Relaxed structures from a DFT study of gaseous Sb(NH2)2; name: diamidoantimony

They can include metastable forms and fragments. An ion may have rearranged or come apart. Learned potentials proposed many of the starting structures.

The neutral form of Sb(NH2)2 (4 H, 2 N and 1 Sb atoms, doublet), relaxed in ωB97X-D3(BJ):
7
pbc="F F F"
Sb 0.764 1.056 -0.289
N -0.762 0.093 -1.198
H -1.054 0.476 -2.087
H -0.616 -0.905 -1.29
N 0.643 -0.257 1.243
H 1.312 -0.123 1.988
H -0.287 -0.34 1.634

The cation of Sb(NH2)2 (4 H, 2 N and 1 Sb atoms, charge +1, singlet), relaxed in ωB97X-D3(BJ):
7
pbc="F F F"
Sb 0.732 1.032 -0.281
N -0.619 0.11 -1.298
H -0.871 0.411 -2.229
H -1.144 -0.697 -0.988
N 0.641 -0.079 1.289
H 1.231 0.098 2.091
H 0.031 -0.875 1.416

The anion of Sb(NH2)2 (4 H, 2 N and 1 Sb atoms, charge -1, singlet), relaxed in ωB97X-D3(BJ):
7
pbc="F F F"
Sb 0.993 0.638 -0.92
N 0.783 0.813 1.167
H -0.119 1.193 1.427
H 0.889 -0.079 1.636
N -0.586 -0.687 -1.35
H -0.475 -1.575 -0.876
H -1.485 -0.304 -1.083
